Relaxed structures: Ga3AlSe4

One point defect at a time was put into Ga3AlSe4: Al vacancy; Se vacancy (site 2 of 4); Se vacancy (site 3 of 4). The perfect cell has 48 atoms. Its lattice was held, and the atoms relaxed.

Ga3AlSe4 (P63mc), relaxed in r2SCAN+D3(BJ):
{"group": "P6_3mc", "cell": {"a": 3.752, "c": 32.323}, "sites": [["Al", "2b", "1/3", "2/3", 0.8234], ["Ga", "2a", 0, 0, 0.0728], ["Ga", "2a", 0, 0, 0.4976], ["Ga", "2b", "1/3", "2/3", 0.7466], ["Se", "2a", 0, 0, 0.2104], ["Se", "2a", 0, 0, 0.3582], ["Se", "2b", "1/3", "2/3", 0.1084], ["Se", "2b", "1/3", "2/3", 0.9617]]}

Ga3AlSe4 (P63mc), relaxed in rVV10:
{"group": "P6_3mc", "cell": {"a": 3.836, "c": 32.225}, "sites": [["Al", "2b", "1/3", "2/3", 0.1761], ["Ga", "2a", 0, 0, 0.003], ["Ga", "2a", 0, 0, 0.4261], ["Ga", "2b", "1/3", "2/3", 0.2541], ["Se", "2a", 0, 0, 0.1409], ["Se", "2a", 0, 0, 0.2912], ["Se", "2b", "1/3", "2/3", 0.0398], ["Se", "2b", "1/3", "2/3", 0.8895]]}

A neutral Al vacancy in Ga3AlSe4 (P63mc), 48-atom cell, relaxed in r2SCAN+D3(BJ):
{"group": "P31m", "cell": {"a": 6.498, "c": 32.323}, "sites": [["Al", "2b", "1/3", "2/3", 0.3399], ["Al", "3c", 0, 0.3333, 0.8217], ["Ga", "1a", 0, 0, 0.2357], ["Ga", "2b", "1/3", "2/3", 0.2608], ["Ga", "3c", 0, 0.3333, 0.7447], ["Ga", "3c", 0, 0.6666, 0.5663], ["Ga", "3c", 0, 0.6666, 0.0009], ["Ga", "3c", 0, 0.6667, 0.0762], ["Ga", "3c", 0, 0.6675, 0.4908], ["Se", "1a", 0, 0, 0.4551], ["Se", "1a", 0, 0, 0.6021], ["Se", "2b", "1/3", "2/3", 0.4554], ["Se", "2b", "1/3", "2/3", 0.6021], ["Se", "3c", 0, 0.3332, 0.1121], ["Se", "3c", 0, 0.3333, 0.965], ["Se", "3c", 0, 0.6511, 0.218], ["Se", "3c", 0, 0.6667, 0.8568], ["Se", "3c", 0, 0.6667, 0.7085], ["Se", "3c", 0, 0.7005, 0.3529]]}

A neutral Al vacancy in Ga3AlSe4 (P63mc), 48-atom cell, relaxed in rVV10:
{"group": "P31m", "cell": {"a": 6.644, "c": 32.225}, "sites": [["Al", "2b", "1/3", "2/3", 0.3412], ["Al", "3c", 0, 0.3333, 0.8222], ["Ga", "1a", 0, 0, 0.2315], ["Ga", "2b", "1/3", "2/3", 0.26], ["Ga", "3c", 0, 0.3333, 0.744], ["Ga", "3c", 0, 0.6666, 0.9989], ["Ga", "3c", 0, 0.6667, 0.076], ["Ga", "3c", 0, 0.6669, 0.5692], ["Ga", "3c", 0, 0.6681, 0.492], ["Se", "1a", 0, 0, 0.455], ["Se", "1a", 0, 0, 0.6061], ["Se", "2b", "1/3", "2/3", 0.4557], ["Se", "2b", "1/3", "2/3", 0.606], ["Se", "3c", 0, 0.3332, 0.1128], ["Se", "3c", 0, 0.3333, 0.962], ["Se", "3c", 0, 0.6496, 0.2149], ["Se", "3c", 0, "2/3", 0.8577], ["Se", "3c", 0, 0.6667, 0.7069], ["Se", "3c", 0, 0.6992, 0.3543]]}

A neutral Se vacancy (site 2 of 4) in Ga3AlSe4 (P63mc), 48-atom cell, relaxed in r2SCAN+D3(BJ):
{"group": "P31m", "cell": {"a": 6.498, "c": 32.323}, "sites": [["Al", "3c", 0, 0.2873, 0.3273], ["Al", "3c", 0, 0.6667, 0.8225], ["Ga", "1a", 0, 0, 0.0742], ["Ga", "1a", 0, 0, 0.4952], ["Ga", "1a", 0, 0, 0.5703], ["Ga", "1a", 0, 0, 0.9989], ["Ga", "2b", "1/3", "2/3", 0.0739], ["Ga", "2b", "1/3", "2/3", 0.4943], ["Ga", "2b", "1/3", "2/3", 0.5697], ["Ga", "2b", "1/3", "2/3", 0.9987], ["Ga", "3c", 0, 0.3169, 0.2501], ["Ga", "3c", 0, 0.6667, 0.7456], ["Se", "1a", 0, 0, 0.2087], ["Se", "1a", 0, 0, 0.7093], ["Se", "1a", 0, 0, 0.8573], ["Se", "2b", "1/3", "2/3", 0.2169], ["Se", "2b", "1/3", "2/3", 0.3574], ["Se", "2b", "1/3", "2/3", 0.7094], ["Se", "2b", "1/3", "2/3", 0.8573], ["Se", "3c", 0, 0.3314, 0.4587], ["Se", "3c", 0, 0.3342, 0.6056], ["Se", "3c", 0, 0.666, 0.1097], ["Se", "3c", 0, 0.6669, 0.9628]]}

A neutral Se vacancy (site 2 of 4) in Ga3AlSe4 (P63mc), 48-atom cell, relaxed in rVV10:
{"group": "P31m", "cell": {"a": 6.644, "c": 32.225}, "sites": [["Al", "3c", 0, 0.2888, 0.3278], ["Al", "3c", 0, 0.6667, 0.8232], ["Ga", "1a", 0, 0, 0.0752], ["Ga", "1a", 0, 0, 0.4948], ["Ga", "1a", 0, 0, 0.5716], ["Ga", "1a", 0, 0, 0.9981], ["Ga", "2b", "1/3", "2/3", 0.0749], ["Ga", "2b", "1/3", "2/3", 0.4937], ["Ga", "2b", "1/3", "2/3", 0.5708], ["Ga", "2b", "1/3", "2/3", 0.9979], ["Ga", "3c", 0, 0.3182, 0.2491], ["Ga", "3c", 0, 0.6667, 0.7451], ["Se", "1a", 0, 0, 0.207], ["Se", "1a", 0, 0, 0.7079], ["Se", "1a", 0, 0, 0.8585], ["Se", "2b", "1/3", "2/3", 0.2147], ["Se", "2b", "1/3", "2/3", 0.3585], ["Se", "2b", "1/3", "2/3", 0.7079], ["Se", "2b", "1/3", "2/3", 0.8585], ["Se", "3c", 0, 0.331, 0.4572], ["Se", "3c", 0, 0.3344, 0.6078], ["Se", "3c", 0, 0.6658, 0.1117], ["Se", "3c", 0, 0.667, 0.9611]]}

A neutral Se vacancy (site 3 of 4) in Ga3AlSe4 (P63mc), 48-atom cell, relaxed in r2SCAN+D3(BJ):
{"group": "P31m", "cell": {"a": 6.498, "c": 32.323}, "sites": [["Al", "1a", 0, 0, 0.3254], ["Al", "2b", "1/3", "2/3", 0.3262], ["Al", "3c", 0, 0.3331, 0.8226], ["Ga", "1a", 0, 0, 0.2486], ["Ga", "2b", "1/3", "2/3", 0.2492], ["Ga", "3c", 0, 0.333, 0.7457], ["Ga", "3c", 0, 0.6667, 0.9984], ["Ga", "3c", 0, 0.6667, 0.0736], ["Ga", "3c", 0, 0.6822, 0.5698], ["Ga", "3c", 0, 0.7142, 0.4939], ["Se", "1a", 0, 0, 0.6107], ["Se", "2b", "1/3", "2/3", 0.4622], ["Se", "2b", "1/3", "2/3", 0.6026], ["Se", "3c", 0, 0.3333, 0.1093], ["Se", "3c", 0, 0.3333, 0.9625], ["Se", "3c", 0, 0.6659, 0.2128], ["Se", "3c", 0, 0.6661, 0.7096], ["Se", "3c", 0, 0.6665, 0.8575], ["Se", "3c", 0, 0.6682, 0.3607]]}

A neutral Se vacancy (site 3 of 4) in Ga3AlSe4 (P63mc), 48-atom cell, relaxed in rVV10:
{"group": "P31m", "cell": {"a": 6.644, "c": 32.225}, "sites": [["Al", "1a", 0, 0, 0.3256], ["Al", "2b", "1/3", "2/3", 0.3265], ["Al", "3c", 0, 0.333, 0.8233], ["Ga", "1a", 0, 0, 0.2476], ["Ga", "2b", "1/3", "2/3", 0.2483], ["Ga", "3c", 0, 0.3329, 0.7452], ["Ga", "3c", 0, 0.6666, 0.9976], ["Ga", "3c", 0, 0.6667, 0.0745], ["Ga", "3c", 0, 0.6808, 0.5712], ["Ga", "3c", 0, 0.7131, 0.4931], ["Se", "1a", 0, 0, 0.6129], ["Se", "2b", "1/3", "2/3", 0.4603], ["Se", "2b", "1/3", "2/3", 0.6052], ["Se", "3c", 0, 0.3333, 0.1112], ["Se", "3c", 0, 0.3333, 0.9607], ["Se", "3c", 0, 0.6658, 0.2109], ["Se", "3c", 0, 0.6659, 0.7081], ["Se", "3c", 0, 0.6665, 0.8587], ["Se", "3c", 0, 0.6685, 0.3615]]}
